Relaxed structures from a DFT study of interstitial O at the coincidence interface of Al3Sc(111) with N-terminated TiN(111)

They can include metastable forms and reference structures, such as a clean host or a free molecule. Learned potentials proposed many of the starting structures, and made any amorphous part.

A periodic cell (Al54N48OSc18Ti36), relaxed in r2SCAN with the first 36 atoms held:
157
Lattice="8.6688 5.0049 0 -8.6688 5.0049 0 2.8896 -1.6683 21.8474" pbc="T T T"
Ti 1.438 -0.829 17.757
Ti -2.889 1.67 17.79
Ti -0.014 1.67 17.79
Ti 2.89 1.67 17.79
Ti 5.765 1.67 17.79
Ti -4.341 4.185 17.79
Ti -1.451 4.177 17.757
Ti 1.438 4.185 17.79
Ti 4.328 4.176 17.757
Ti 7.218 4.185 17.79
Ti 0.001 6.675 17.79
Ti 2.876 6.675 17.79
N 0.024 -0.012 19.089
N 2.853 -0.012 19.089
N -1.451 2.543 19.089
N 4.328 2.543 19.089
N -2.866 4.993 19.089
N -0.037 4.993 19.089
N 2.913 4.993 19.089
N 5.742 4.993 19.089
N 1.438 7.548 19.089
N -4.341 2.508 19.23
N 1.438 2.508 19.23
N 7.218 2.508 19.23
Al 1.438 0.788 20.223
Al -5.83 3.368 20.223
Al -2.852 3.368 20.223
Al -0.051 3.368 20.223
Al 2.928 3.368 20.223
Al 5.728 3.368 20.223
Al 8.707 3.368 20.223
Al -1.451 5.793 20.223
Al 4.328 5.793 20.223
Sc -1.451 0.84 20.412
Sc 4.328 0.84 20.412
Sc 1.438 5.845 20.412
Sc -1.457 0.843 0.815
Al 1.433 0.83 0.83
Al -5.801 3.351 0.827
Al -2.893 3.352 0.832
Al -0.022 3.352 0.828
Al 2.89 3.353 0.83
Al 5.758 3.351 0.829
Sc -4.348 5.848 0.817
Al -1.457 5.837 0.831
Sc 1.433 5.847 0.814
Al 4.322 5.835 0.829
Al -0.002 8.357 0.831
Al -2.907 1.678 3.185
Al -0.019 1.675 3.19
Al 2.881 1.675 3.192
Sc -7.237 4.181 3.174
Al -4.349 4.186 3.195
Sc -1.462 4.182 3.171
Al 1.432 4.187 3.191
Sc 4.322 4.179 3.174
Al 7.209 4.187 3.194
Al -2.909 6.679 3.196
Al -0.016 6.688 3.185
Al 2.871 6.681 3.191
Al -1.479 2.481 5.512
Sc 1.429 2.515 5.548
Al 4.315 2.503 5.546
Al -5.787 5.028 5.546
Al 0.004 5.048 5.514
Al 2.879 5.021 5.538
Al 5.758 5.015 5.54
Al 8.65 5.01 5.54
Al 1.426 7.524 5.538
Sc -4.357 2.517 5.56
Al -2.907 5.018 5.554
Sc -1.466 7.524 5.56
Al -0.101 3.394 7.71
Al 1.416 0.845 7.902
Al -2.92 3.333 7.909
Al 5.756 3.34 7.912
Al -5.792 3.361 7.913
Al 2.872 3.361 7.899
Sc 7.171 5.795 7.9
Sc -4.355 5.855 7.949
Al -1.455 5.873 7.909
Sc 1.46 5.911 7.899
Al 4.322 5.866 7.919
Al -0.026 8.346 7.919
O 0.2 3.231 9.474
Sc -7.243 4.199 10.194
Sc -1.48 4.196 10.211
Sc 4.306 4.181 10.194
Al -2.849 1.644 10.388
Al -0.017 1.669 10.436
Al 2.92 1.656 10.421
Al -4.353 4.236 10.399
Al 1.44 4.195 10.441
Al 7.218 4.238 10.39
Al -2.951 6.664 10.398
Al 0.044 6.658 10.389
Al 2.835 6.654 10.389
N -4.34 2.512 11.376
N 7.218 2.513 11.375
N -0.039 0.027 11.546
N 2.914 0.024 11.538
N -1.457 2.475 11.538
N 1.477 2.491 11.506
N 4.331 2.479 11.538
N -2.936 5.037 11.542
N 0.023 5.039 11.539
N 2.852 5.034 11.546
N 5.803 5.033 11.528
N 1.437 7.482 11.526
Ti 1.443 0.823 12.849
Ti -5.791 3.344 12.825
Ti -2.891 3.341 12.836
Ti 2.902 3.349 12.849
Ti 5.771 3.349 12.825
Ti 8.67 3.347 12.829
Ti -0.02 3.352 12.843
Ti -1.447 5.845 12.837
Ti 4.329 5.84 12.83
Ti -1.448 0.839 12.867
Ti 4.329 0.842 12.872
Ti 1.443 5.847 12.867
N -2.901 1.679 14.067
N 0 1.678 14.072
N 2.878 1.678 14.076
N 5.779 1.681 14.067
N -4.342 4.17 14.067
N -1.454 4.18 14.057
N 1.44 4.172 14.073
N 4.336 4.181 14.058
N 7.22 4.169 14.069
N 10.109 4.171 14.058
N -0.012 6.682 14.066
N 2.892 6.683 14.069
Ti -0.006 0.005 15.317
Ti 2.887 0.003 15.318
Ti -4.341 2.51 15.315
Ti -1.452 2.509 15.316
Ti 1.439 2.509 15.314
Ti 4.333 2.508 15.318
Ti 7.217 2.51 15.315
Ti -2.893 5.011 15.306
Ti -0.006 5.013 15.316
Ti 2.886 5.013 15.317
Ti 5.771 5.012 15.307
Ti 1.438 7.516 15.306
N -1.451 0.84 16.57
N 1.439 0.847 16.557
N 4.331 0.839 16.571
N -5.78 3.337 16.558
N -2.902 3.341 16.556
N 0 3.34 16.556
N 2.879 3.34 16.557
N 5.781 3.342 16.558
N 8.658 3.338 16.557
N 1.439 5.847 16.57
N -1.452 5.853 16.556
N 4.331 5.853 16.556

A periodic cell (Al54N48OSc18Ti36), relaxed in r2SCAN with the first 36 atoms held:
157
Lattice="8.6688 5.0049 0 -8.6688 5.0049 0 2.8896 -1.6683 21.8474" pbc="T T T"
Ti 1.438 -0.829 17.757
Ti -2.889 1.67 17.79
Ti -0.014 1.67 17.79
Ti 2.89 1.67 17.79
Ti 5.765 1.67 17.79
Ti -4.341 4.185 17.79
Ti -1.451 4.177 17.757
Ti 1.438 4.185 17.79
Ti 4.328 4.176 17.757
Ti 7.218 4.185 17.79
Ti 0.001 6.675 17.79
Ti 2.876 6.675 17.79
N 0.024 -0.012 19.089
N 2.853 -0.012 19.089
N -1.451 2.543 19.089
N 4.328 2.543 19.089
N -2.866 4.993 19.089
N -0.037 4.993 19.089
N 2.913 4.993 19.089
N 5.742 4.993 19.089
N 1.438 7.548 19.089
N -4.341 2.508 19.23
N 1.438 2.508 19.23
N 7.218 2.508 19.23
Al 1.438 0.788 20.223
Al -5.83 3.368 20.223
Al -2.852 3.368 20.223
Al -0.051 3.368 20.223
Al 2.928 3.368 20.223
Al 5.728 3.368 20.223
Al 8.707 3.368 20.223
Al -1.451 5.793 20.223
Al 4.328 5.793 20.223
Sc -1.451 0.84 20.412
Sc 4.328 0.84 20.412
Sc 1.438 5.845 20.412
Sc -1.453 0.841 0.815
Al 1.438 0.83 0.827
Al -5.796 3.349 0.825
Al -2.888 3.35 0.827
Al -0.014 3.349 0.827
Al 2.891 3.349 0.828
Al 5.764 3.35 0.826
Sc -4.341 5.847 0.806
Al -1.45 5.836 0.828
Sc 1.438 5.846 0.816
Al 4.328 5.838 0.828
Al 0 8.353 0.829
Al -2.89 1.675 3.195
Al -0.011 1.67 3.194
Al 2.88 1.677 3.173
Al -4.342 4.174 3.174
Sc -1.441 4.171 3.162
Al 1.44 4.183 3.196
Sc 4.328 4.189 3.161
Al 7.214 4.184 3.196
Al -2.894 6.681 3.173
Al -0.002 6.675 3.195
Al 2.877 6.68 3.195
Sc 1.426 9.176 3.161
Al -1.445 2.503 5.547
Al 4.327 2.543 5.474
Al -5.814 4.996 5.476
Al -2.868 4.996 5.476
Al 0.004 5.01 5.547
Al 2.88 5.022 5.546
Al 5.775 5.023 5.546
Al 8.652 5.011 5.546
Al 1.432 7.509 5.547
Sc -4.34 2.52 5.57
Sc 1.446 2.506 5.57
Sc -1.459 7.511 5.569
Sc -4.34 5.848 7.698
Sc -1.451 0.842 7.932
Al 1.434 0.851 7.936
Al -5.78 3.336 7.937
Al -2.902 3.336 7.936
Al 0.005 3.337 7.918
Al 2.872 3.343 7.938
Al 5.785 3.344 7.939
Sc 1.438 5.848 7.932
Al -1.446 5.856 7.936
Al 4.328 5.862 7.918
Al -0.017 8.343 7.917
O -4.341 5.848 9.658
Sc -1.417 4.16 10.221
Sc 4.328 4.22 10.22
Sc 1.404 9.166 10.221
Al -0.037 1.644 10.396
Al -2.852 1.666 10.397
Al 2.891 1.672 10.423
Al -4.342 4.19 10.423
Al 1.451 4.224 10.397
Al 7.204 4.224 10.396
Al 0.026 6.649 10.397
Al -2.904 6.678 10.422
Al 2.84 6.672 10.396
N 1.427 2.52 11.43
N 7.229 2.519 11.428
N 4.328 7.505 11.43
N -0.045 0.027 11.54
N 2.888 0.012 11.536
N -1.447 2.47 11.539
N 4.328 2.506 11.535
N -2.901 5.016 11.535
N 0.032 5.032 11.539
N 2.848 5.038 11.54
N 5.808 5.038 11.539
N 1.436 7.475 11.539
Ti 1.436 0.831 12.839
Ti -5.796 3.347 12.839
Ti -2.886 3.348 12.838
Ti -0.008 3.345 12.844
Ti 8.664 3.345 12.842
Ti 2.892 3.351 12.838
Ti 5.765 3.351 12.839
Ti -1.45 5.836 12.838
Ti 4.328 5.844 12.844
Ti -1.452 0.842 12.867
Ti 4.327 0.842 12.863
Ti 1.438 5.846 12.867
N 1.436 -0.828 14.059
N -2.901 1.678 14.075
N -0.002 1.678 14.074
N 2.877 1.679 14.067
N 5.778 1.679 14.067
N -4.341 4.171 14.068
N -1.45 4.177 14.059
N 1.438 4.172 14.075
N 4.328 4.179 14.059
N 7.217 4.172 14.074
N -0.012 6.683 14.074
N 2.888 6.683 14.074
Ti -0.007 0.008 15.316
Ti 2.885 0.008 15.312
Ti -4.341 2.51 15.315
Ti -1.453 2.509 15.316
Ti 1.439 2.51 15.315
Ti 4.328 2.507 15.312
Ti 7.217 2.509 15.315
Ti -2.898 5.013 15.312
Ti -0.007 5.013 15.316
Ti 2.882 5.011 15.315
Ti 5.774 5.011 15.316
Ti 1.439 7.514 15.315
N -1.451 0.841 16.572
N 1.439 0.847 16.557
N 4.328 0.841 16.571
N -5.78 3.341 16.557
N -2.902 3.341 16.558
N 0 3.34 16.557
N 2.878 3.339 16.557
N 5.778 3.339 16.557
N 8.657 3.339 16.557
N 1.439 5.845 16.572
N -1.452 5.852 16.557
N 4.328 5.853 16.557

A periodic cell (Al54N48OSc18Ti36), relaxed in r2SCAN with the first 36 atoms held:
157
Lattice="8.6688 5.0049 0 -8.6688 5.0049 0 2.8896 -1.6683 21.8474" pbc="T T T"
Ti 1.438 -0.829 17.757
Ti -2.889 1.67 17.79
Ti -0.014 1.67 17.79
Ti 2.89 1.67 17.79
Ti 5.765 1.67 17.79
Ti -4.341 4.185 17.79
Ti -1.451 4.177 17.757
Ti 1.438 4.185 17.79
Ti 4.328 4.176 17.757
Ti 7.218 4.185 17.79
Ti 0.001 6.675 17.79
Ti 2.876 6.675 17.79
N 0.024 -0.012 19.089
N 2.853 -0.012 19.089
N -1.451 2.543 19.089
N 4.328 2.543 19.089
N -2.866 4.993 19.089
N -0.037 4.993 19.089
N 2.913 4.993 19.089
N 5.742 4.993 19.089
N 1.438 7.548 19.089
N -4.341 2.508 19.23
N 1.438 2.508 19.23
N 7.218 2.508 19.23
Al 1.438 0.788 20.223
Al -5.83 3.368 20.223
Al -2.852 3.368 20.223
Al -0.051 3.368 20.223
Al 2.928 3.368 20.223
Al 5.728 3.368 20.223
Al 8.707 3.368 20.223
Al -1.451 5.793 20.223
Al 4.328 5.793 20.223
Sc -1.451 0.84 20.412
Sc 4.328 0.84 20.412
Sc 1.438 5.845 20.412
Sc -1.452 0.839 0.817
Al 1.439 0.827 0.831
Al -2.887 3.348 0.835
Al 5.763 3.35 0.828
Al -5.795 3.35 0.831
Al -0.019 3.352 0.826
Al 2.896 3.351 0.831
Sc -4.341 5.846 0.818
Al -1.449 5.835 0.832
Sc 1.441 5.847 0.817
Al 4.33 5.834 0.832
Al 0.006 8.354 0.832
Al -2.889 1.67 3.199
Al -0.014 1.671 3.18
Al 2.897 1.669 3.188
Sc -7.227 4.18 3.183
Al -4.334 4.177 3.194
Sc -1.446 4.175 3.177
Al 1.439 4.186 3.179
Sc 4.33 4.174 3.18
Al 7.217 4.175 3.2
Al -2.891 6.675 3.194
Al 0.003 6.679 3.2
Al 2.887 6.685 3.197
Al -1.45 2.499 5.548
Sc 1.419 2.522 5.499
Al -2.888 5.009 5.535
Al 0.006 5.019 5.546
Al 2.877 5.034 5.529
Al 8.647 5.009 5.533
Sc -4.329 2.517 5.572
Al 4.324 2.503 5.562
Al -5.78 5.025 5.566
Al 5.779 5.003 5.558
Sc -1.448 7.506 5.57
Al 1.452 7.52 5.558
Al 1.435 0.824 7.835
Al 2.904 3.376 7.818
Sc -1.411 0.829 7.949
Al -5.769 3.341 7.938
Al -2.873 3.303 7.922
Al 0.024 3.331 7.911
Al 5.791 3.34 7.934
Sc -4.246 5.8 7.933
Al -1.402 5.849 7.918
Sc 1.47 5.828 7.947
Al 4.354 5.867 7.93
Al -0.008 8.32 7.926
O 2.709 1.805 8.855
Sc -1.458 4.183 10.191
Sc 4.361 4.221 10.227
Sc 1.416 9.134 10.227
Al -2.853 1.666 10.385
Al -0.092 1.657 10.401
Al -4.312 4.203 10.389
Al 7.223 4.23 10.393
Al 1.41 4.266 10.402
Al -2.902 6.643 10.389
Al 0.024 6.649 10.386
Al 2.846 6.652 10.393
Al 2.933 1.645 10.59
N -4.341 2.511 11.394
N 1.43 2.518 11.351
N 7.219 2.514 11.391
N -0.039 0.026 11.537
N 2.913 0.013 11.488
N -1.455 2.482 11.534
N 4.339 2.483 11.486
N 0.018 5.033 11.534
N 2.852 5.031 11.534
N 5.805 5.039 11.528
N 1.433 7.475 11.53
N -2.922 5.027 11.557
Ti 1.424 0.824 12.849
Ti -2.885 3.346 12.834
Ti -0.016 3.348 12.829
Ti 5.764 3.341 12.831
Ti 8.661 3.346 12.836
Ti -5.789 3.352 12.831
Ti 2.891 3.365 12.848
Ti -1.449 5.835 12.834
Ti 4.325 5.844 12.837
Ti 4.336 0.836 12.877
Ti 7.211 5.84 12.864
Ti 1.441 5.854 12.864
N 1.436 -0.83 14.056
N -2.902 1.679 14.069
N -0.004 1.68 14.068
N 2.876 1.678 14.067
N 5.779 1.678 14.071
N -4.341 4.17 14.071
N -1.451 4.177 14.055
N 1.436 4.173 14.068
N 4.328 4.18 14.056
N 7.213 4.17 14.07
N -0.014 6.683 14.069
N 2.887 6.688 14.069
Ti -0.006 0.009 15.312
Ti 2.882 0.009 15.314
Ti -4.344 2.508 15.313
Ti -1.449 2.508 15.314
Ti 1.441 2.508 15.313
Ti 4.325 2.509 15.314
Ti 7.217 2.512 15.313
Ti -2.898 5.013 15.311
Ti -0.005 5.01 15.313
Ti 2.881 5.01 15.314
Ti 5.77 5.011 15.311
Ti 1.437 7.516 15.31
N -1.452 0.839 16.57
N 1.438 0.847 16.557
N 4.328 0.841 16.57
N -5.78 3.34 16.557
N -2.902 3.34 16.554
N 0 3.339 16.556
N 2.877 3.34 16.557
N 5.778 3.34 16.557
N 8.657 3.34 16.556
N 1.438 5.847 16.57
N -1.451 5.853 16.554
N 4.328 5.852 16.556

A periodic cell (Al54N48OSc18Ti36), relaxed in r2SCAN with the first 36 atoms held:
157
Lattice="8.6688 5.0049 0 -8.6688 5.0049 0 2.8896 -1.6683 21.8474" pbc="T T T"
Ti 1.438 -0.829 17.757
Ti -2.889 1.67 17.79
Ti -0.014 1.67 17.79
Ti 2.89 1.67 17.79
Ti 5.765 1.67 17.79
Ti -4.341 4.185 17.79
Ti -1.451 4.177 17.757
Ti 1.438 4.185 17.79
Ti 4.328 4.176 17.757
Ti 7.218 4.185 17.79
Ti 0.001 6.675 17.79
Ti 2.876 6.675 17.79
N 0.024 -0.012 19.089
N 2.853 -0.012 19.089
N -1.451 2.543 19.089
N 4.328 2.543 19.089
N -2.866 4.993 19.089
N -0.037 4.993 19.089
N 2.913 4.993 19.089
N 5.742 4.993 19.089
N 1.438 7.548 19.089
N -4.341 2.508 19.23
N 1.438 2.508 19.23
N 7.218 2.508 19.23
Al 1.438 0.788 20.223
Al -5.83 3.368 20.223
Al -2.852 3.368 20.223
Al -0.051 3.368 20.223
Al 2.928 3.368 20.223
Al 5.728 3.368 20.223
Al 8.707 3.368 20.223
Al -1.451 5.793 20.223
Al 4.328 5.793 20.223
Sc -1.451 0.84 20.412
Sc 4.328 0.84 20.412
Sc 1.438 5.845 20.412
Sc -1.456 0.841 0.82
Al 1.435 0.828 0.833
Al -2.89 3.348 0.827
Al -0.017 3.346 0.83
Al 2.894 3.348 0.83
Al 5.759 3.348 0.832
Sc -4.344 5.842 0.82
Al -1.455 5.835 0.831
Sc 1.434 5.845 0.813
Al 4.324 5.833 0.835
Al 0.001 8.357 0.831
Al 2.868 8.352 0.833
Al -0.023 1.671 3.205
Al 2.883 1.668 3.195
Al -4.351 4.173 3.196
Sc -1.47 4.166 3.165
Al 1.432 4.174 3.182
Sc 4.323 4.17 3.184
Al 7.211 4.179 3.196
Al -2.908 6.668 3.206
Al -0.014 6.676 3.182
Al 2.863 6.669 3.196
Al 5.765 6.674 3.196
Sc 1.43 9.182 3.183
Al 0.019 5.026 5.444
Al -5.775 5.006 5.549
Al 2.875 5.009 5.549
Al 5.773 5.023 5.549
Al 1.432 7.51 5.548
Al -0.022 0.013 5.555
Al -1.456 2.532 5.58
Sc 1.446 2.502 5.567
Al 4.326 2.493 5.554
Al -2.881 4.996 5.581
Sc -1.454 7.525 5.568
Sc 4.306 7.503 5.558
Al 1.459 0.794 7.919
Al 0.088 3.159 7.921
Al -3.025 3.268 7.929
Al 2.856 3.32 7.939
Al 5.741 3.383 7.921
Sc 1.446 5.85 7.922
Al 4.311 5.84 7.925
Al -1.563 6.021 7.923
Al -0.04 8.335 7.939
Al 2.869 8.337 7.925
Sc -4.356 5.839 7.953
Sc 7.203 5.834 7.953
O -0.361 4.806 8.499
Sc -7.232 4.178 10.22
Sc -1.464 4.172 10.192
Sc 4.326 4.179 10.219
Al 2.933 1.641 10.403
Al -0.044 1.66 10.393
Al -4.351 4.237 10.402
Al 7.21 4.24 10.403
Al 5.818 6.643 10.401
Al -2.928 6.657 10.393
Al 0.039 6.707 10.45
Al 2.836 6.653 10.375
Al 1.484 4.205 10.451
N -4.34 2.512 11.372
N 1.447 2.499 11.426
N 7.211 2.526 11.425
N -0.037 0.032 11.535
N 2.91 0.025 11.533
N -1.455 2.48 11.526
N 4.334 2.473 11.534
N -2.925 5.025 11.527
N 0.031 5.035 11.451
N 2.864 5.036 11.547
N 5.801 5.029 11.534
N 1.449 7.488 11.545
Ti 1.44 0.831 12.84
Ti -5.787 3.343 12.838
Ti -2.89 3.347 12.828
Ti -0.012 3.348 12.834
Ti 2.901 3.341 12.841
Ti 5.765 3.349 12.84
Ti 8.669 3.359 12.84
Ti -1.45 5.839 12.834
Ti 4.327 5.844 12.837
Ti -1.446 0.841 12.865
Ti 4.33 0.846 12.865
Ti 1.436 5.845 12.864
N 1.44 -0.828 14.058
N -2.901 1.68 14.066
N 0 1.681 14.067
N 2.88 1.678 14.073
N 5.781 1.678 14.067
N -4.339 4.17 14.066
N -1.45 4.178 14.05
N 1.437 4.171 14.067
N 4.329 4.179 14.058
N 7.219 4.173 14.073
N -0.013 6.682 14.066
N 2.889 6.683 14.069
Ti -0.006 0.009 15.319
Ti 2.885 0.007 15.311
Ti -4.338 2.51 15.319
Ti -1.453 2.513 15.307
Ti 1.438 2.511 15.31
Ti 4.331 2.508 15.32
Ti 7.22 2.508 15.31
Ti -2.894 5.009 15.306
Ti -0.006 5.012 15.317
Ti 2.882 5.012 15.308
Ti 5.774 5.013 15.31
Ti 1.437 7.512 15.308
N -1.451 0.843 16.57
N 1.441 0.848 16.557
N 4.33 0.839 16.57
N -5.78 3.339 16.555
N -2.901 3.34 16.557
N 0 3.339 16.555
N 2.878 3.34 16.555
N 5.781 3.341 16.557
N 8.658 3.34 16.555
N 1.439 5.845 16.57
N -1.452 5.853 16.555
N 4.328 5.852 16.555

A periodic cell (Al54N48OSc18Ti36), relaxed in r2SCAN with the first 36 atoms held:
157
Lattice="8.6688 5.0049 0 -8.6688 5.0049 0 2.8896 -1.6683 21.8474" pbc="T T T"
Ti 1.438 -0.829 17.757
Ti -2.889 1.67 17.79
Ti -0.014 1.67 17.79
Ti 2.89 1.67 17.79
Ti 5.765 1.67 17.79
Ti -4.341 4.185 17.79
Ti -1.451 4.177 17.757
Ti 1.438 4.185 17.79
Ti 4.328 4.176 17.757
Ti 7.218 4.185 17.79
Ti 0.001 6.675 17.79
Ti 2.876 6.675 17.79
N 0.024 -0.012 19.089
N 2.853 -0.012 19.089
N -1.451 2.543 19.089
N 4.328 2.543 19.089
N -2.866 4.993 19.089
N -0.037 4.993 19.089
N 2.913 4.993 19.089
N 5.742 4.993 19.089
N 1.438 7.548 19.089
N -4.341 2.508 19.23
N 1.438 2.508 19.23
N 7.218 2.508 19.23
Al 1.438 0.788 20.223
Al -5.83 3.368 20.223
Al -2.852 3.368 20.223
Al -0.051 3.368 20.223
Al 2.928 3.368 20.223
Al 5.728 3.368 20.223
Al 8.707 3.368 20.223
Al -1.451 5.793 20.223
Al 4.328 5.793 20.223
Sc -1.451 0.84 20.412
Sc 4.328 0.84 20.412
Sc 1.438 5.845 20.412
Sc -1.447 0.844 0.819
Al 1.445 0.826 0.832
Al -2.886 3.35 0.821
Al 2.898 3.349 0.833
Al -5.796 3.35 0.825
Al -0.013 3.354 0.816
Al 5.762 3.358 0.831
Sc -4.337 5.848 0.817
Al -1.446 5.835 0.816
Sc 1.439 5.847 0.812
Al 4.329 5.835 0.827
Al 0.005 8.359 0.833
Sc -1.416 4.197 3.111
Al -2.876 1.687 3.199
Al 0.015 1.677 3.175
Al 2.897 1.67 3.207
Sc -7.221 4.177 3.186
Al -4.321 4.189 3.2
Al 1.452 4.178 3.193
Sc 4.332 4.186 3.187
Al 7.22 4.191 3.208
Al -2.884 6.697 3.174
Al 0 6.691 3.191
Al 2.864 6.668 3.18
Al -1.4 2.424 5.477
Al 0.003 5.018 5.539
Al 2.851 5.002 5.549
Al -2.946 5.097 5.479
Al 1.414 7.492 5.549
Sc 4.255 7.473 5.546
Sc 1.43 2.51 5.586
Al 4.318 2.524 5.572
Al -5.769 5.022 5.572
Al 5.79 5.021 5.571
Al 8.67 4.995 5.574
Sc -1.456 7.508 5.586
O -2.677 3.467 6.253
Al 1.441 0.851 7.944
Al -5.773 3.345 7.94
Al 2.858 3.346 7.94
Al 5.781 3.342 7.944
Sc 1.426 5.839 7.945
Al 4.336 5.856 7.938
Al -0.016 8.325 7.94
Al -2.972 3.3 8.049
Al 0.009 3.322 7.962
Sc 7.252 5.786 7.992
Sc -4.375 5.906 7.993
Al -1.464 5.872 7.962
Sc -7.231 4.178 10.22
Sc -1.462 4.175 10.199
Sc 4.324 4.182 10.22
Al 2.933 1.648 10.416
Al -2.855 1.654 10.415
Al -0.052 1.654 10.411
Al -4.34 4.227 10.415
Al 1.426 4.228 10.403
Al 7.217 4.238 10.416
Al 0.029 6.648 10.402
Al -2.939 6.653 10.411
Al 2.84 6.658 10.399
N -4.346 2.51 11.419
N 1.442 2.511 11.397
N 7.218 2.517 11.397
N -0.036 0.027 11.547
N 2.912 0.025 11.547
N -1.451 2.476 11.547
N 4.329 2.478 11.546
N -2.928 5.032 11.549
N 0.02 5.03 11.539
N 2.848 5.03 11.534
N 5.8 5.031 11.548
N 1.435 7.479 11.534
Ti 1.437 0.833 12.839
Ti -5.793 3.346 12.838
Ti -2.89 3.348 12.838
Ti 2.89 3.349 12.838
Ti 5.765 3.347 12.839
Ti 8.67 3.348 12.837
Ti -0.017 3.35 12.835
Ti -1.451 5.835 12.834
Ti 4.325 5.838 12.839
Ti -1.454 0.841 12.874
Ti 4.326 0.84 12.874
Ti 1.442 5.849 12.867
N 1.437 -0.828 14.059
N -2.903 1.678 14.073
N -0.001 1.679 14.072
N 2.876 1.679 14.072
N 5.778 1.678 14.072
N -4.342 4.17 14.074
N -1.452 4.178 14.057
N 1.437 4.171 14.07
N 4.327 4.178 14.059
N 7.217 4.17 14.073
N -0.014 6.683 14.07
N 2.887 6.683 14.073
Ti -0.007 0.006 15.316
Ti 2.882 0.007 15.315
Ti -4.343 2.508 15.313
Ti -1.45 2.51 15.315
Ti 1.439 2.509 15.315
Ti 4.326 2.51 15.316
Ti 7.217 2.51 15.315
Ti -2.896 5.012 15.315
Ti -0.006 5.012 15.312
Ti 2.881 5.011 15.316
Ti 5.772 5.01 15.316
Ti 1.437 7.514 15.316
N -1.452 0.841 16.572
N 1.438 0.848 16.557
N 4.328 0.84 16.571
N -5.78 3.339 16.557
N -2.902 3.339 16.557
N -0.001 3.341 16.557
N 2.877 3.34 16.558
N 5.779 3.34 16.558
N 8.656 3.339 16.557
N 1.438 5.845 16.572
N -1.451 5.853 16.557
N 4.328 5.853 16.558

A periodic cell (Al54N48OSc18Ti36), relaxed in r2SCAN with the first 36 atoms held:
157
Lattice="8.6688 5.0049 0 -8.6688 5.0049 0 2.8896 -1.6683 21.8474" pbc="T T T"
Ti 1.438 -0.829 17.757
Ti -2.889 1.67 17.79
Ti -0.014 1.67 17.79
Ti 2.89 1.67 17.79
Ti 5.765 1.67 17.79
Ti -4.341 4.185 17.79
Ti -1.451 4.177 17.757
Ti 1.438 4.185 17.79
Ti 4.328 4.176 17.757
Ti 7.218 4.185 17.79
Ti 0.001 6.675 17.79
Ti 2.876 6.675 17.79
N 0.024 -0.012 19.089
N 2.853 -0.012 19.089
N -1.451 2.543 19.089
N 4.328 2.543 19.089
N -2.866 4.993 19.089
N -0.037 4.993 19.089
N 2.913 4.993 19.089
N 5.742 4.993 19.089
N 1.438 7.548 19.089
N -4.341 2.508 19.23
N 1.438 2.508 19.23
N 7.218 2.508 19.23
Al 1.438 0.788 20.223
Al -5.83 3.368 20.223
Al -2.852 3.368 20.223
Al -0.051 3.368 20.223
Al 2.928 3.368 20.223
Al 5.728 3.368 20.223
Al 8.707 3.368 20.223
Al -1.451 5.793 20.223
Al 4.328 5.793 20.223
Sc -1.451 0.84 20.412
Sc 4.328 0.84 20.412
Sc 1.438 5.845 20.412
Al 1.439 0.82 0.82
Al -2.887 3.349 0.834
Al 5.762 3.349 0.831
Al -5.795 3.35 0.832
Al -0.026 3.356 0.818
Al 2.901 3.356 0.821
Sc -4.337 5.844 0.813
Al -1.451 5.837 0.835
Al 4.327 5.837 0.833
Sc 7.213 5.844 0.814
Sc 1.437 5.853 0.813
Al 0.002 8.355 0.834
Al -0.023 1.667 3.161
Al 2.9 1.667 3.161
Sc -7.23 4.185 3.184
Al -4.334 4.183 3.198
Sc -1.445 4.175 3.184
Al 1.439 4.198 3.16
Sc 4.323 4.175 3.183
Al 7.211 4.183 3.198
Al -2.896 6.674 3.195
Al 0.001 6.686 3.196
Al 2.877 6.685 3.195
Al 5.774 6.673 3.197
Sc 1.44 2.514 5.447
Al -0.025 0.017 5.564
Sc -4.34 2.512 5.573
Al -1.453 2.492 5.564
Al 4.331 2.494 5.565
Al -5.766 5.022 5.564
Al -2.883 5.007 5.554
Al 0.009 5.025 5.564
Al 2.869 5.025 5.565
Al 5.762 5.007 5.555
Sc -1.45 7.517 5.574
Al 1.439 7.531 5.552
O 1.437 2.512 7.562
Al 1.438 0.728 7.912
Al -5.753 3.349 7.936
Al -2.909 3.319 7.933
Al 5.788 3.319 7.935
Al -0.109 3.404 7.909
Al 2.984 3.403 7.907
Al -1.432 5.875 7.935
Al 4.312 5.874 7.934
Al -0.036 8.354 7.933
Sc -4.26 5.806 7.969
Sc 7.14 5.804 7.969
Sc 1.44 5.939 7.968
Sc -7.231 4.186 10.211
Sc -1.447 4.177 10.21
Sc 4.323 4.177 10.21
Al -0.054 1.65 10.401
Al 2.931 1.65 10.403
Al -4.334 4.233 10.412
Al 1.439 4.236 10.402
Al 7.208 4.233 10.413
Al -2.937 6.649 10.412
Al 5.813 6.649 10.413
Al 0.044 6.662 10.413
Al 2.834 6.663 10.411
N -4.341 2.513 11.392
N 1.438 2.513 11.396
N 7.218 2.513 11.392
N -0.041 0.025 11.536
N 2.917 0.026 11.535
N -1.454 2.475 11.536
N 4.332 2.475 11.536
N 0.024 5.035 11.535
N 2.852 5.035 11.536
N -2.922 5.029 11.551
N 5.799 5.03 11.55
N 1.438 7.488 11.551
Ti 1.438 0.835 12.834
Ti -5.793 3.349 12.838
Ti -2.887 3.348 12.837
Ti -0.013 3.348 12.833
Ti 2.89 3.348 12.833
Ti 5.763 3.349 12.838
Ti 8.671 3.35 12.837
Ti -1.451 5.837 12.838
Ti 4.327 5.836 12.838
Ti -1.451 0.843 12.872
Ti 4.326 0.843 12.871
Ti 1.438 5.845 12.871
N 1.438 -0.826 14.056
N -2.902 1.679 14.07
N 0 1.679 14.07
N 2.876 1.679 14.07
N 5.778 1.679 14.07
N -4.341 4.171 14.071
N -1.451 4.178 14.057
N 1.438 4.171 14.07
N 4.327 4.178 14.057
N 7.217 4.171 14.07
N -0.012 6.684 14.07
N 2.888 6.684 14.07
Ti -0.007 0.007 15.314
Ti 2.883 0.008 15.314
Ti -4.341 2.509 15.315
Ti -1.451 2.51 15.313
Ti 1.438 2.51 15.311
Ti 4.328 2.509 15.313
Ti 7.218 2.51 15.314
Ti -2.897 5.012 15.314
Ti -0.007 5.012 15.313
Ti 2.884 5.012 15.313
Ti 5.773 5.012 15.314
Ti 1.439 7.515 15.313
N -1.45 0.841 16.57
N 1.439 0.848 16.556
N 4.328 0.841 16.571
N -5.779 3.341 16.557
N -2.901 3.34 16.557
N 0 3.34 16.556
N 2.877 3.34 16.557
N 5.779 3.339 16.557
N 8.657 3.34 16.557
N 1.439 5.845 16.57
N -1.451 5.853 16.557
N 4.327 5.853 16.557
